Relaxed point defects in GaAlN2 (Pna21)

Each is one defect in a periodic cell, named by the atoms that it adds and removes. Nearby atoms may have rearranged, and its site needn't be the most stable one. Unless it was free, the lattice is the bulk crystal's, which may come from another functional.

One interstitial N atom (Al16Ga16N33, charge -3), loosely relaxed in r2SCAN+rVV10:
65
Lattice="-5.4357 -6.2724 5.0839 5.4357 -6.2724 5.0839 -5.4357 6.2724 5.0839" pbc="T T T"
N -2.127 2.339 2.011
Ga -0.353 -0.809 2.545
Ga 2.138 -2.544 2.643
N -0.412 -3.84 4.379
N -3.186 -2.308 4.512
N -0.446 -0.83 4.517
N -3.052 0.758 4.517
Ga -4.947 0.781 5.041
Ga -4.973 -5.497 5.079
Ga 3.178 -3.956 5.149
Al 0.437 -2.381 5.121
Al -4.98 -2.332 5.063
Al -2.242 -0.805 5.123
Ga -2.231 2.402 5.127
Al -4.979 3.893 5.054
Ga 0.352 -5.494 5.244
Ga -2.229 -3.99 5.231
N -1.378 -5.492 6.325
N -5.054 -2.328 6.946
N -5.075 3.807 6.935
N 3.249 -7.035 7.022
N -4.891 -5.45 7.037
N 0.395 -2.438 6.994
N -2.299 -0.691 6.997
N -4.974 0.813 7.029
N -2.506 -7.32 7.141
N -2.237 2.253 7.076
N 0.815 -5.442 7.195
N -2.417 -3.659 7.22
Ga -0.529 -6.946 7.547
Al -2.991 -5.489 7.514
Al -0.537 -4.087 7.51
Ga 2.26 -8.613 7.644
Al -5.784 -3.899 7.634
Ga -5.966 -0.771 7.621
Ga -0.477 -0.82 7.636
Al -5.942 2.322 7.618
Al 2.482 -5.486 7.732
Ga -3.287 -2.173 7.728
Al -3.195 0.781 7.664
N -0.433 -10.151 9.526
N -3.115 -5.527 9.475
N -5.819 -3.886 9.528
N -0.422 -3.911 9.469
N -5.904 -0.879 9.528
N -8.646 0.75 9.452
N -3.162 0.744 9.548
N -0.481 -7.083 9.562
N -8.61 -2.278 9.61
N -0.496 -0.836 9.595
N -3.217 -8.651 9.675
N -3.217 -2.26 9.687
Al -2.276 -7.075 10.116
Ga -2.254 -3.91 10.114
Ga -4.934 -5.495 10.153
Al -4.998 -2.337 10.204
Al -2.272 -0.757 10.229
Al -7.642 -0.647 10.358
N -2.348 -7.021 12.016
N -4.989 -5.458 12.113
N -2.282 -3.971 12.097
N -5.033 -2.372 12.082
Ga -3.187 -8.644 12.738
Al -3.205 -5.494 12.691
Al -5.898 -3.913 12.725

One interstitial N atom (Al16Ga16N33, charge +2, atomic moments summing to 0.7 μB), loosely relaxed in r2SCAN+rVV10:
65
Lattice="-5.4357 -6.2724 5.0839 5.4357 -6.2724 5.0839 -5.4357 6.2724 5.0839" pbc="T T T"
Ga -0.46 -0.816 2.552
N -0.42 -3.89 4.433
N -3.123 -2.316 4.398
N -3.159 0.74 4.444
N -0.478 -0.822 4.506
Al -4.935 -2.341 4.63
Ga -4.991 -5.479 5.102
Ga 0.473 -5.465 5.114
Ga -2.248 -3.922 5.066
Ga 3.164 -3.918 5.088
Al 0.438 -2.355 5.096
Al -2.262 -0.784 5.062
Ga -4.99 0.77 5.092
Ga -2.32 2.354 5.131
Al -5.008 3.92 5.092
N -4.608 -2.375 6.595
N 0.41 -8.66 7.023
N -2.345 -7.019 6.994
N 3.148 -7.006 6.964
N -2.212 -3.982 7.041
N 0.401 -2.392 6.984
N -2.278 -0.735 6.964
N -5.018 3.884 6.974
N 0.462 -5.469 7.051
N -4.982 -5.438 7.066
N 3.124 -3.984 7.053
N -4.981 0.808 7.059
N -2.284 2.308 7.064
N -5.551 -2.383 7.347
Ga 2.309 -8.629 7.543
Ga -0.522 -7.028 7.591
Al -3.193 -5.484 7.65
Al 2.218 -5.527 7.641
Al -0.415 -3.943 7.642
Ga -0.426 -0.771 7.649
Al -3.19 0.776 7.649
Al -5.881 2.376 7.633
Ga -3.204 -8.628 7.661
Ga -2.829 -2.354 7.736
Al -6.089 -4.176 7.801
Ga -6.118 -0.509 7.791
N -0.442 -10.166 9.495
N -3.152 -5.524 9.526
N -0.429 -3.892 9.523
N -3.151 0.745 9.523
N -8.597 0.757 9.53
N -3.209 -8.593 9.612
N -0.502 -7.088 9.57
N -5.889 -3.912 9.608
N -8.654 -2.316 9.599
N -3.214 -2.319 9.594
N -0.489 -0.815 9.595
N -5.951 -0.801 9.664
Al -2.289 -7.062 10.169
Ga -4.964 -5.523 10.202
Ga -2.251 -3.952 10.184
Al -5.013 -2.355 10.202
Al -7.765 -0.785 10.21
Al -2.271 -0.764 10.179
N -2.374 -7 12.064
N -4.98 -5.445 12.138
N -2.231 -3.979 12.122
Ga -3.219 -8.63 12.736
Al -3.222 -5.456 12.728
Al -5.936 -3.945 12.679

One interstitial N atom (Al16Ga16N33, charge -2, atomic moments summing to 0.8 μB), loosely relaxed in r2SCAN+rVV10:
65
Lattice="-5.4357 -6.2724 5.0839 5.4357 -6.2724 5.0839 -5.4357 6.2724 5.0839" pbc="T T T"
Ga -0.369 -0.81 2.548
N -0.412 -3.838 4.375
N -3.197 -2.296 4.508
N -0.454 -0.827 4.516
N -3.076 0.76 4.496
Ga -4.978 -5.502 5.083
Ga -2.256 -3.934 5.146
Ga 3.178 -3.948 5.142
Al 0.442 -2.372 5.113
Al -4.986 -2.344 5.088
Al -2.247 -0.79 5.117
Ga -4.951 0.778 5.064
Ga -2.236 2.395 5.12
Al -4.976 3.896 5.056
Ga 0.382 -5.471 5.205
N -1.461 -5.337 6.368
N -5.031 3.829 6.943
N 3.24 -7.045 7.011
N -4.889 -5.46 7.043
N 0.403 -2.453 6.989
N -5.073 -2.334 6.972
N -2.298 -0.694 6.992
N -4.967 0.812 7.042
N -2.388 -7.295 7.11
N 3.272 -3.957 7.091
N -2.227 2.253 7.07
N 0.739 -5.532 7.159
N -2.416 -3.663 7.197
Al -3.012 -5.493 7.545
Al -0.524 -4.073 7.534
Ga 2.271 -8.626 7.635
Ga -0.48 -7.037 7.623
Al -5.81 -3.915 7.639
Ga -5.965 -0.76 7.649
Ga -0.472 -0.83 7.631
Al -5.915 2.335 7.609
Ga -3.244 -8.787 7.708
Al 2.433 -5.512 7.709
Ga -3.299 -2.166 7.709
Al -3.186 0.786 7.662
N -0.431 -10.157 9.533
N -3.113 -5.533 9.482
N -5.828 -3.882 9.529
N -0.418 -3.914 9.474
N -3.158 0.747 9.546
N -8.645 0.761 9.45
N -0.478 -7.094 9.598
N -8.609 -2.274 9.61
N -5.917 -0.84 9.586
N -0.494 -0.84 9.59
N -3.21 -8.636 9.657
N -3.223 -2.267 9.661
Al -2.274 -7.074 10.144
Ga -2.254 -3.91 10.116
Ga -4.941 -5.493 10.153
Al -5.003 -2.339 10.211
Al -2.27 -0.764 10.216
Al -7.674 -0.65 10.322
N -2.338 -7.026 12.036
N -4.979 -5.475 12.112
N -2.259 -3.973 12.095
N -5.01 -2.41 12.087
Ga -3.186 -8.646 12.74
Al -3.198 -5.495 12.685
Al -5.888 -3.94 12.729

One interstitial Ga atom (Al16Ga17N32, charge +3), loosely relaxed in r2SCAN+rVV10:
65
Lattice="-5.4357 -6.2724 5.0839 5.4357 -6.2724 5.0839 -5.4357 6.2724 5.0839" pbc="T T T"
Ga -0.441 -0.807 2.535
N -3.205 0.856 4.375
N -0.428 -3.86 4.468
N -0.5 -0.884 4.55
N -3.116 -2.327 4.565
Ga -2.34 -4.143 4.822
Al -2.35 -0.601 4.905
Al 0.655 -2.358 4.958
Ga -5 -5.515 5.133
Ga 0.475 -5.524 5.089
Ga 3.239 -3.95 5.066
Al -4.973 -2.366 5.112
Ga -4.994 0.781 5.124
Ga -2.249 2.378 5.085
Al -4.984 3.905 5.113
Ga -1.44 -2.391 6.071
N 0.352 -2.407 6.926
N -2.265 -0.818 6.925
N -2.272 -7.015 6.959
N 3.153 -7.024 7.021
N 0.488 -5.483 7.031
N 3.195 -3.959 7.014
N -2.203 -3.914 7.023
N -5.043 -2.403 6.989
N -2.211 2.28 7.032
N -4.984 3.872 6.999
N -4.944 -5.463 7.076
N -4.942 0.798 7.072
Ga -3.125 -8.641 7.58
Ga 2.266 -8.634 7.613
Ga -0.445 -7.076 7.64
Al -3.153 -5.503 7.624
Al 2.264 -5.468 7.58
Al -5.903 -3.941 7.637
Ga -5.92 -0.791 7.637
Al -3.155 0.774 7.626
Al -5.856 2.343 7.618
Al -0.385 -4.032 7.735
Ga -0.391 -0.689 7.744
Ga -3.334 -2.368 7.781
N -0.366 -10.179 9.521
N -3.07 -8.604 9.527
N -3.127 -5.535 9.511
N -5.859 -3.901 9.52
N -8.65 0.605 9.452
N -3.124 0.726 9.508
N -0.426 -7.101 9.593
N -0.439 -3.892 9.57
N -8.654 -2.331 9.565
N -5.921 -0.832 9.588
N -0.496 -0.842 9.634
N -3.214 -2.328 9.665
Al -2.211 -7.061 10.144
Ga -4.965 -5.49 10.167
Ga -2.265 -3.939 10.211
Al -5.015 -2.365 10.209
Al -7.701 -0.839 10.167
Al -2.28 -0.794 10.212
N -2.301 -7.053 12.022
N -4.95 -5.448 12.109
N -4.997 -2.399 12.089
N -2.228 -3.983 12.185
Al -3.174 -5.541 12.648
Ga -3.145 -8.642 12.706
Al -5.864 -3.925 12.721

One interstitial Ga atom (Al16Ga17N32, charge +1), loosely relaxed in r2SCAN+rVV10:
65
Lattice="-5.4357 -6.2724 5.0839 5.4357 -6.2724 5.0839 -5.4357 6.2724 5.0839" pbc="T T T"
Ga -0.475 -0.744 2.523
N -3.185 -5.389 4.403
N -0.405 -3.812 4.401
N -3.166 0.766 4.406
N -3.183 -2.263 4.494
N -0.469 -0.784 4.475
Ga 0.494 -5.412 4.966
Ga -4.974 -5.444 5.087
Ga -2.225 -3.868 5.076
Ga 3.158 -3.923 5.119
Al 0.451 -2.297 5.063
Al -2.254 -0.735 5.058
Ga -4.958 0.839 5.132
Ga -2.282 2.376 5.056
Al -5.017 3.95 5.051
Al -4.824 -2.35 5.342
N -2.468 -6.926 6.726
Ga -0.492 -7.07 6.947
N 0.486 -5.426 6.949
N 0.399 -2.376 6.941
N -2.28 -0.703 6.939
N -5.06 3.924 6.934
N 3.139 -6.984 6.96
N -4.986 -5.414 7.029
N -2.22 -3.938 7.022
N 3.179 -3.935 7.038
N -2.241 2.356 7.008
N -4.917 0.902 7.104
N -4.941 -2.427 7.167
Ga -3.231 -8.562 7.462
Ga -5.894 -0.739 7.522
Ga 2.258 -8.591 7.593
Al 2.242 -5.483 7.608
Al -3.184 -5.448 7.584
Al -5.914 -3.931 7.644
Al -0.447 -3.929 7.597
Ga -3.071 -2.323 7.643
Ga -0.454 -0.753 7.605
Al -3.133 0.826 7.61
Al -5.887 2.399 7.615
Ga -1.145 -8.12 8.835
N -0.412 -10.008 9.503
N -3.147 -5.476 9.504
N -5.904 -3.889 9.491
N -0.419 -3.878 9.485
N -3.117 -2.268 9.546
N -3.098 0.784 9.489
N -3.132 -8.485 9.588
N -8.678 -2.323 9.558
N -5.921 -0.779 9.591
N -0.469 -0.762 9.561
Al -4.932 -2.369 9.968
Al -7.795 -0.724 9.963
Ga -4.998 -5.448 10.145
Ga -2.242 -3.873 10.16
Al -2.249 -0.747 10.164
N -0.513 -7.081 10.282
Al -2.402 -6.883 10.449
N -4.875 -2.469 11.812
N -4.972 -5.428 12.098
N -2.221 -3.929 12.11
N -2.405 -6.971 12.272
Al -5.856 -3.875 12.585
Ga -3.24 -8.645 12.724
Al -3.22 -5.373 12.737

One interstitial Ga atom (Al16Ga17N32, charge +2, atomic moments summing to 0.8 μB), loosely relaxed in r2SCAN+rVV10:
65
Lattice="-5.4357 -6.2724 5.0839 5.4357 -6.2724 5.0839 -5.4357 6.2724 5.0839" pbc="T T T"
Ga -0.424 -0.778 2.527
Ga -2.25 -3.946 4.345
N -0.295 -3.928 4.31
N -3.258 -2.256 4.382
N -3.14 0.789 4.405
N -0.457 -0.822 4.484
Al 0.539 -2.356 4.974
Al -2.28 -0.72 4.95
Ga -4.952 -5.478 5.106
Ga 0.488 -5.521 5.084
Ga 3.202 -3.942 5.07
Al -4.999 -2.362 5.08
Ga -4.935 0.717 5.123
Ga -2.251 2.368 5.083
Al -4.944 3.942 5.117
Ga -1.583 -2.688 6.224
N -2.289 -7.002 6.97
N 3.181 -6.995 6.981
N -4.927 -5.441 7.05
N 3.194 -3.963 7.023
N -5.033 -2.4 6.979
N 0.355 -2.447 6.962
N -2.279 -0.857 6.951
N -4.916 0.748 7.043
N -2.232 2.28 7.034
N -4.964 3.908 6.977
N 0.499 -5.48 7.053
Ga 2.205 -8.558 7.493
N -2.204 -3.921 7.475
Al -5.776 2.33 7.506
Ga -3.133 -8.632 7.609
Ga -0.471 -7.065 7.643
Al 2.289 -5.482 7.607
Al -5.898 -3.939 7.621
Ga -5.924 -0.795 7.639
Al -3.146 0.753 7.627
Al -3.162 -5.502 7.676
Ga -0.414 -0.738 7.694
Al -0.343 -4.044 7.857
Ga -3.365 -2.344 7.874
N -8.599 0.699 9.441
N -0.405 -10.175 9.519
N -5.86 -3.885 9.503
N -3.112 0.72 9.504
N -3.137 -8.604 9.561
N -0.474 -7.098 9.591
N -3.144 -5.55 9.575
N -8.621 -2.306 9.575
N -5.921 -0.822 9.588
N -0.461 -0.826 9.606
N -0.366 -3.906 9.687
N -3.225 -2.301 9.758
Al -2.248 -7.079 10.165
Ga -4.985 -5.482 10.16
Ga -2.249 -3.945 10.175
Al -5.05 -2.356 10.211
Al -7.699 -0.773 10.17
Al -2.238 -0.767 10.2
N -2.304 -7.066 12.036
N -4.976 -5.455 12.108
N -5.067 -2.4 12.064
N -2.224 -3.97 12.229
Al -3.2 -5.563 12.623
Ga -3.158 -8.654 12.713
Al -5.891 -3.934 12.725

One interstitial Al atom (Al17Ga16N32, charge +3), loosely relaxed in r2SCAN+rVV10:
65
Lattice="-5.4357 -6.2724 5.0839 5.4357 -6.2724 5.0839 -5.4357 6.2724 5.0839" pbc="T T T"
N 0.443 -2.391 1.939
Ga -0.446 -0.795 2.563
N -3.219 0.875 4.39
N -0.444 -3.839 4.498
N -3.096 -2.317 4.614
N -0.522 -0.894 4.593
Ga -2.34 -4.131 4.89
Al -2.365 -0.585 4.906
Al 0.646 -2.357 4.959
Ga -5.006 -5.504 5.15
Ga 0.466 -5.508 5.101
Ga 3.234 -3.939 5.079
Al -4.971 -2.353 5.129
Ga -5.006 0.798 5.14
Ga -2.258 2.394 5.098
Al -4.996 3.915 5.133
Al -1.439 -2.35 6.106
N 0.303 -2.392 6.921
N -2.258 -0.834 6.918
N 0.441 -8.66 7.026
N -2.276 -6.996 6.975
N 3.147 -7.011 7.045
N 0.479 -5.469 7.043
N -2.197 -3.866 6.997
N 3.18 -3.943 7.028
N -5.054 -2.39 7.006
N -2.218 2.291 7.047
N -4.951 -5.447 7.096
N -4.948 0.806 7.089
Ga -3.129 -8.627 7.595
Al -3.154 -5.477 7.638
Al 2.253 -5.453 7.595
Al -3.154 0.771 7.634
Al -5.865 2.351 7.648
Ga 2.269 -8.626 7.651
Ga -0.447 -7.064 7.654
Al -0.395 -4.014 7.739
Al -5.916 -3.925 7.655
Ga -5.935 -0.782 7.654
Ga -3.341 -2.35 7.787
Ga -0.4 -0.675 7.762
N -0.369 -10.166 9.538
N -3.076 -8.591 9.544
N -3.135 -5.52 9.524
N -5.868 -3.893 9.538
N -8.652 0.627 9.477
N -3.13 0.735 9.521
N -0.43 -7.09 9.609
N -0.452 -3.878 9.576
N -8.669 -2.318 9.577
N -5.929 -0.822 9.605
N -3.221 -2.316 9.672
N -0.505 -0.83 9.651
Al -2.218 -7.046 10.16
Ga -4.976 -5.487 10.185
Ga -2.275 -3.923 10.231
Al -5.018 -2.355 10.227
Al -7.71 -0.828 10.18
Al -2.289 -0.784 10.233
N -2.318 -7.038 12.039
N -4.954 -5.437 12.128
N -2.232 -3.97 12.2
Ga -3.177 -8.628 12.712
Al -3.179 -5.522 12.674
Al -5.869 -3.913 12.736

One interstitial Al atom (Al17Ga16N32, charge +2, atomic moments summing to 0.6 μB), loosely relaxed in r2SCAN+rVV10:
65
Lattice="-5.4357 -6.2724 5.0839 5.4357 -6.2724 5.0839 -5.4357 6.2724 5.0839" pbc="T T T"
Ga -0.448 -0.793 2.566
N -3.216 0.883 4.384
N -0.431 -3.832 4.492
N -3.104 -2.308 4.612
N -0.526 -0.899 4.592
Ga -2.352 -4.155 4.89
Al -2.372 -0.58 4.916
Al 0.652 -2.355 4.963
Ga -5.004 -5.505 5.148
Ga 0.463 -5.499 5.101
Ga 3.232 -3.938 5.077
Al -4.966 -2.351 5.132
Ga -4.999 0.793 5.143
Ga -2.254 2.394 5.101
Al -4.993 3.919 5.132
Al -1.452 -2.363 6.105
N 0.297 -2.398 6.918
N -2.262 -0.826 6.914
N 0.433 -8.662 7.027
N -2.277 -6.993 6.97
N 3.147 -7.009 7.043
N 0.483 -5.468 7.046
N -2.19 -3.867 7.025
N 3.186 -3.943 7.026
N -5.055 -2.389 7.009
N -4.995 3.883 7.017
N -4.949 -5.446 7.095
N -4.946 0.809 7.091
N -2.216 2.287 7.05
Ga -3.13 -8.626 7.593
Al -3.15 -5.47 7.635
Al 2.258 -5.452 7.595
Al -3.151 0.77 7.636
Ga 2.266 -8.626 7.657
Ga -0.449 -7.062 7.654
Al -0.394 -4.014 7.75
Al -5.912 -3.925 7.654
Ga -5.932 -0.78 7.656
Al -5.864 2.353 7.651
Ga -3.335 -2.35 7.798
Ga -0.403 -0.677 7.759
N -8.669 0.595 9.449
N -0.368 -10.162 9.538
N -3.07 -8.585 9.54
N -3.135 -5.521 9.52
N -5.864 -3.89 9.534
N -3.129 0.731 9.521
N -0.431 -7.09 9.607
N -0.441 -3.88 9.585
N -8.667 -2.32 9.577
N -5.928 -0.823 9.607
N -3.229 -2.31 9.689
N -0.508 -0.831 9.653
Al -2.217 -7.043 10.157
Ga -4.979 -5.491 10.181
Ga -2.273 -3.921 10.227
Al -5.023 -2.355 10.232
Al -7.711 -0.828 10.178
Al -2.289 -0.785 10.237
N -2.311 -7.038 12.029
N -4.957 -5.432 12.121
N -2.23 -3.972 12.196
Ga -3.181 -8.625 12.708
Al -3.181 -5.526 12.663
Al -5.87 -3.914 12.739

N in place of one Ga atom (Al16Ga15N33, charge +2), loosely relaxed in r2SCAN+rVV10:
64
Lattice="-5.4357 -6.2724 5.0839 5.4357 -6.2724 5.0839 -5.4357 6.2724 5.0839" pbc="T T T"
Ga -0.47 -0.811 2.469
N -0.49 -3.911 4.443
N -0.455 -0.816 4.43
N -3.189 -2.301 4.494
N -3.14 0.745 4.452
N -3.522 -5.534 4.55
N -4.965 -5.492 5.08
Ga 0.428 -5.496 5.108
Ga 3.175 -3.994 5.114
Ga -2.316 -3.887 5.116
Al -4.931 -2.38 5.119
Al 0.436 -2.369 5.075
Al -2.245 -0.778 5.08
Ga -4.982 0.778 5.085
Ga -2.222 2.336 5.081
Al -4.934 3.937 5.12
N -4.952 -5.453 6.649
N -2.304 -7.047 6.975
N 3.134 -7.014 6.977
N 3.189 -3.971 7.043
N -2.246 -3.949 7.044
N -5.001 -2.373 6.981
N 0.409 -2.369 6.986
N -2.261 -0.747 6.992
N -4.963 0.816 7.04
N -5.008 3.862 6.984
N 0.467 -5.457 7.069
N -2.204 2.302 7.07
Al -3.138 -5.496 7.544
Al -5.894 -3.9 7.538
Ga -3.169 -8.655 7.645
Ga 2.253 -8.627 7.619
Ga -0.467 -7.076 7.632
Al -0.454 -3.912 7.635
Ga -3.166 -2.338 7.648
Ga -5.914 -0.772 7.629
Ga -0.427 -0.737 7.613
Al -3.175 0.779 7.616
Al -5.904 2.329 7.629
Al 2.256 -5.491 7.653
N -3.148 -5.535 9.44
N -5.823 -3.9 9.434
N -0.437 -3.828 9.528
N -3.175 0.745 9.505
N -0.232 -10.484 9.632
N -3.168 -8.645 9.605
N -0.489 -7.162 9.594
N -8.626 -2.346 9.578
N -3.157 -2.27 9.607
N -5.986 -0.804 9.595
N -0.291 -0.505 9.701
Ga -4.963 -5.496 10.118
Al -2.283 -7.069 10.169
Ga -2.274 -3.926 10.171
Al -4.995 -2.344 10.157
Al -7.773 -0.827 10.2
Al -2.27 -0.711 10.2
N -2.323 -7.003 12.083
N -4.958 -5.46 12.052
N -5.025 -2.422 12.073
N -2.268 -3.985 12.155
Ga -3.185 -8.635 12.704
Al -3.238 -5.492 12.7
Al -5.849 -3.987 12.697

N in place of one Ga atom (Al16Ga15N33, charge -2), loosely relaxed in r2SCAN+rVV10:
64
Lattice="-5.4357 -6.2724 5.0839 5.4357 -6.2724 5.0839 -5.4357 6.2724 5.0839" pbc="T T T"
Ga -0.453 -0.759 2.477
N -0.414 -3.876 4.433
N -3.13 0.746 4.427
N -3.172 -2.282 4.477
N -0.475 -0.846 4.489
Ga 0.431 -5.493 5.086
N -4.837 -4.656 5.146
Ga 3.172 -3.978 5.085
Ga -2.321 -3.931 5.085
Al -4.923 -2.433 5.126
Al 0.454 -2.358 5.078
Al -2.247 -0.784 5.076
Ga -4.969 0.748 5.089
Ga -2.276 2.358 5.095
Al -5.015 3.932 5.064
N -2.298 -7.02 6.974
N 3.123 -7.025 6.958
N 0.48 -5.464 7.049
N 3.203 -3.964 7.04
N -5.026 -2.37 7.006
N 0.439 -2.405 6.953
N -2.305 -0.746 6.955
N -5.013 3.87 6.965
N -2.229 -3.953 7.055
N -4.963 0.818 7.054
N -2.248 2.305 7.057
N -4.969 -5.428 7.285
Ga -3.19 -8.624 7.621
Ga 2.262 -8.629 7.617
Ga -0.464 -7.073 7.644
Al -3.184 -5.481 7.622
Al 2.276 -5.498 7.622
Al -0.442 -3.92 7.626
Ga -3.179 -2.352 7.64
Al -3.174 0.767 7.629
Al -5.893 2.353 7.635
Al -5.879 -3.919 7.656
Ga -5.914 -0.781 7.65
Ga -0.453 -0.789 7.686
N -8.417 0.77 9.401
N -0.434 -10.135 9.483
N -3.095 -5.544 9.527
N -0.397 -3.937 9.51
N -0.593 -1.003 9.525
N -3.17 0.717 9.513
N -3.175 -8.614 9.58
N -0.447 -7.14 9.601
N -5.893 -3.87 9.554
N -8.643 -2.32 9.585
N -3.25 -2.343 9.592
N -5.934 -0.835 9.608
Ga -4.965 -5.504 10.107
Ga -2.236 -3.915 10.147
Al -2.259 -0.817 10.148
Al -2.239 -7.084 10.163
Al -5.014 -2.359 10.185
Al -7.757 -0.753 10.158
N -2.291 -7.04 12.036
N -4.95 -5.472 12.085
N -2.23 -3.945 12.094
N -5.021 -2.407 12.069
Ga -3.183 -8.628 12.708
Al -3.164 -5.489 12.681
Al -5.877 -3.969 12.678

N in place of one Ga atom (Al16Ga15N33, charge -4), loosely relaxed in r2SCAN+rVV10:
64
Lattice="-5.4357 -6.2724 5.0839 5.4357 -6.2724 5.0839 -5.4357 6.2724 5.0839" pbc="T T T"
Ga -0.466 -0.816 2.53
N -3.136 0.73 4.422
N -0.427 -3.883 4.461
N -3.207 -2.309 4.481
N -0.548 -0.909 4.528
Ga 3.116 -3.933 5.04
Ga -2.234 2.349 5.049
Ga 0.422 -5.496 5.102
Ga -2.419 -4 5.077
Al 0.414 -2.358 5.106
Al -2.286 -0.811 5.096
Ga -4.97 0.749 5.095
Al -4.997 3.948 5.056
Al -4.965 -2.478 5.164
N -5.24 -4.31 5.455
N -2.263 -7.045 6.975
N 3.129 -7.026 6.957
N 3.165 -3.97 7.001
N 0.44 -2.407 6.975
N -2.294 -0.735 6.97
N -2.258 2.304 7.013
N -5.018 3.852 6.954
N 0.479 -5.475 7.066
N -2.232 -3.963 7.057
N -4.975 -2.255 7.065
N -4.964 0.844 7.059
Al -5.784 -4.005 7.269
Ga -3.191 -8.632 7.613
Ga 2.254 -8.638 7.624
Al 2.283 -5.494 7.618
Al -0.439 -3.922 7.628
Al -3.171 0.778 7.623
Ga -0.435 -7.117 7.655
N -4.89 -5.554 7.709
Al -3.108 -5.517 7.683
Ga -3.165 -2.339 7.658
Ga -5.911 -0.754 7.699
Ga -0.421 -0.746 7.664
Al -5.898 2.351 7.669
N -0.626 -10.032 9.347
N -8.303 0.686 9.35
N -0.367 -3.921 9.507
N -5.903 -3.832 9.476
N -0.574 -0.984 9.512
N -3.188 0.716 9.505
N -3.254 -8.554 9.566
N -0.43 -7.143 9.61
N -2.969 -5.529 9.578
N -8.632 -2.328 9.587
N -3.201 -2.342 9.606
N -5.889 -0.844 9.64
Ga -4.959 -5.497 9.856
Al -4.99 -2.388 10.135
Al -2.238 -0.792 10.145
Al -2.22 -7.098 10.176
Ga -2.194 -3.9 10.178
Al -7.708 -0.78 10.153
N -2.271 -7.068 12.035
N -4.924 -5.471 11.996
N -4.994 -2.413 12.022
N -2.218 -3.938 12.113
Al -5.864 -3.984 12.628
Ga -3.163 -8.642 12.715
Al -3.161 -5.509 12.671

N in place of one Ga atom (Al16Ga15N33, charge +1, atomic moments summing to 0.8 μB), loosely relaxed in r2SCAN+rVV10:
64
Lattice="-5.4357 -6.2724 5.0839 5.4357 -6.2724 5.0839 -5.4357 6.2724 5.0839" pbc="T T T"
Ga -0.45 -0.783 2.393
N -0.455 -3.906 4.422
N -0.438 -0.814 4.39
N -3.14 0.753 4.434
N -3.175 -2.279 4.486
N -3.463 -5.414 4.6
Al 0.465 -2.367 5.048
Ga 0.445 -5.498 5.097
Ga 3.21 -4.013 5.116
Ga -2.258 -3.841 5.121
Al -4.916 -2.329 5.13
Al -2.228 -0.763 5.053
Ga -4.975 0.75 5.09
Ga -2.247 2.346 5.089
Al -5.012 3.887 5.065
N -4.801 -5.206 5.194
N -4.88 -5.326 6.669
N 0.427 -2.407 6.934
N -2.288 -0.75 6.939
N -2.314 -7.03 6.986
N 3.135 -7.011 6.952
N 3.203 -3.968 7.046
N -5.011 -2.343 6.992
N -4.955 0.819 7.048
N -4.997 3.862 6.961
N 0.476 -5.474 7.054
N -2.223 -3.926 7.053
N -2.195 2.302 7.084
Ga -3.169 -8.652 7.639
Ga 2.258 -8.618 7.614
Ga -0.472 -7.077 7.634
Al -3.122 -5.466 7.574
Al 2.266 -5.494 7.634
Al -5.887 -3.871 7.57
Al -0.434 -3.926 7.632
Ga -5.923 -0.755 7.648
Al -3.161 0.769 7.615
Al -5.899 2.339 7.614
Ga -3.173 -2.325 7.651
Ga -0.471 -0.82 7.657
N -3.163 -5.545 9.461
N -5.856 -3.91 9.459
N -0.442 -3.94 9.521
N -0.552 -0.955 9.546
N -3.154 0.723 9.505
N -3.139 -8.652 9.6
N -0.493 -7.156 9.595
N -8.653 -2.335 9.582
N -3.255 -2.327 9.604
N -6.014 -0.797 9.611
N -0.156 -10.375 9.682
Ga -4.978 -5.504 10.149
Al -2.276 -0.81 10.148
Al -2.282 -7.068 10.18
Ga -2.282 -3.933 10.162
Al -5.043 -2.357 10.174
Al -7.815 -0.794 10.209
N -2.332 -6.99 12.098
N -4.981 -5.496 12.096
N -5.034 -2.428 12.087
N -2.269 -3.982 12.152
Ga -3.196 -8.634 12.703
Al -3.252 -5.477 12.731
Al -5.838 -3.997 12.739

N in place of one Ga atom (Al16Ga15N33, charge -1, atomic moments summing to 0.7 μB), loosely relaxed in r2SCAN+rVV10:
64
Lattice="-5.4357 -6.2724 5.0839 5.4357 -6.2724 5.0839 -5.4357 6.2724 5.0839" pbc="T T T"
Ga -0.457 -0.796 2.505
N -3.391 -5.345 4.378
N -0.419 -3.905 4.423
N -3.13 0.758 4.429
N -3.163 -2.265 4.481
N -0.477 -0.894 4.504
N -4.504 -4.62 5.042
Ga 0.457 -5.494 5.1
Ga 3.277 -4.015 5.085
Ga -2.241 -3.847 5.105
Al -4.911 -2.403 5.112
Al 0.479 -2.382 5.085
Al -2.238 -0.768 5.087
Ga -4.969 0.744 5.086
Ga -2.285 2.378 5.101
Al -5.034 3.93 5.069
N -2.32 -7.006 6.971
N 3.13 -7.03 6.956
N 3.222 -3.97 7.032
N -5.035 -2.395 6.987
N 0.438 -2.425 6.957
N -2.314 -0.755 6.962
N -4.961 0.8 7.049
N -5.01 3.849 6.969
N 0.483 -5.47 7.059
N -2.23 -3.962 7.051
N -2.241 2.309 7.07
N -4.966 -5.481 7.4
Ga -3.188 -8.628 7.633
Ga 2.252 -8.61 7.615
Ga -0.481 -7.07 7.636
Al 2.286 -5.501 7.621
Al -0.441 -3.931 7.642
Ga -3.187 -2.355 7.642
Ga -5.915 -0.789 7.643
Al -3.169 0.767 7.628
Al -5.89 2.336 7.619
Al -3.187 -5.484 7.665
Al -5.871 -3.949 7.665
Ga -0.462 -0.803 7.665
N -0.206 -10.291 9.411
N -0.416 -3.938 9.524
N -0.564 -0.959 9.529
N -3.146 0.725 9.514
N -3.128 -8.647 9.6
N -0.461 -7.164 9.6
N -3.07 -5.545 9.557
N -5.909 -3.84 9.556
N -8.667 -2.299 9.584
N -3.269 -2.325 9.594
N -6.025 -0.769 9.604
Ga -4.978 -5.514 10.013
Al -2.246 -0.814 10.147
Al -2.244 -7.085 10.196
Ga -2.256 -3.907 10.167
Al -5.053 -2.318 10.174
Al -7.858 -0.717 10.177
N -4.984 -5.5 12.004
N -2.314 -7.016 12.092
N -2.248 -3.954 12.131
N -5.028 -2.389 12.055
Al -3.246 -5.47 12.62
Al -5.852 -3.985 12.598
Ga -3.186 -8.647 12.709
